Relaxed crystal structures

U6Ni (I4/mcm), relaxed in PBE:
{"group": "I4/mcm", "cell": {"a": 10.307, "c": 5.135}, "sites": [["U", "8h", 0.0938, 0.5938, 0], ["U", "16k", 0.1068, 0.2182, 0], ["Ni", "4a", 0, 0, 0.25]]}

Ti4NiBi2 (I4/mcm), relaxed in PBE:
{"group": "I4/mcm", "cell": {"a": 10.678, "c": 4.805}, "sites": [["Bi", "8h", 0.1406, 0.6406, 0], ["Ti", "16k", 0.0809, 0.1964, 0], ["Ni", "4a", 0, 0, 0.25]]}

Ti4SiSb2 (I4/mcm), relaxed in PBE:
{"group": "I4/mcm", "cell": {"a": 10.312, "c": 4.911}, "sites": [["Sb", "8h", 0.1428, 0.6428, 0], ["Ti", "16k", 0.0833, 0.2048, 0], ["Si", "4a", 0, 0, 0.25]]}

Nb4SiSb2 (I4/mcm), relaxed in PBE:
{"group": "I4/mcm", "cell": {"a": 10.45, "c": 4.944}, "sites": [["Sb", "8h", 0.1404, 0.6404, 0], ["Nb", "16k", 0.085, 0.2055, 0], ["Si", "4a", 0, 0, 0.25]]}

V4SiSb2 (I4/mcm), relaxed in PBE:
{"group": "I4/mcm", "cell": {"a": 9.87, "c": 4.685}, "sites": [["Sb", "8h", 0.1412, 0.6412, 0], ["V", "16k", 0.0846, 0.2048, 0], ["Si", "4a", 0, 0, 0.25]]}

Sc4SiTe2 (I4/mcm), relaxed in PBE:
{"group": "I4/mcm", "cell": {"a": 10.995, "c": 5.335}, "sites": [["Te", "8h", 0.149, 0.649, 0], ["Sc", "16k", 0.0822, 0.2036, 0], ["Si", "4a", 0, 0, 0.25]]}

Sc4SiSb2 (I4/mcm), relaxed in PBE:
{"group": "I4/mcm", "cell": {"a": 10.99, "c": 5.313}, "sites": [["Sb", "8h", 0.1487, 0.6487, 0], ["Sc", "16k", 0.0812, 0.208, 0], ["Si", "4a", 0, 0, 0.25]]}

Zr4GeSb2 (I4/mcm), relaxed in PBE:
{"group": "I4/mcm", "cell": {"a": 11.008, "c": 5.288}, "sites": [["Sb", "8h", 0.1458, 0.6458, 0], ["Zr", "16k", 0.0836, 0.2083, 0], ["Ge", "4a", 0, 0, 0.25]]}

Ti4SiTe2 (I4/mcm), relaxed in PBE:
{"group": "I4/mcm", "cell": {"a": 10.33, "c": 4.912}, "sites": [["Te", "8h", 0.1443, 0.6443, 0], ["Ti", "16k", 0.0838, 0.2016, 0], ["Si", "4a", 0, 0, 0.25]]}

Sc4NiTe2 (I4/mcm), relaxed in PBE:
{"group": "I4/mcm", "cell": {"a": 11.049, "c": 5.279}, "sites": [["Te", "8h", 0.1488, 0.6488, 0], ["Sc", "16k", 0.08, 0.1968, 0], ["Ni", "4a", 0, 0, 0.25]]}

Sc4GaTe2 (I4/mcm), relaxed in PBE:
{"group": "I4/mcm", "cell": {"a": 11.032, "c": 5.46}, "sites": [["Te", "8h", 0.1501, 0.6501, 0], ["Sc", "16k", 0.0832, 0.209, 0], ["Ga", "4a", 0, 0, 0.25]]}

Zr4SiTe2 (I4/mcm), relaxed in PBE:
{"group": "I4/mcm", "cell": {"a": 10.967, "c": 5.221}, "sites": [["Te", "8h", 0.145, 0.645, 0], ["Zr", "16k", 0.0837, 0.2025, 0], ["Si", "4a", 0, 0, 0.25]]}
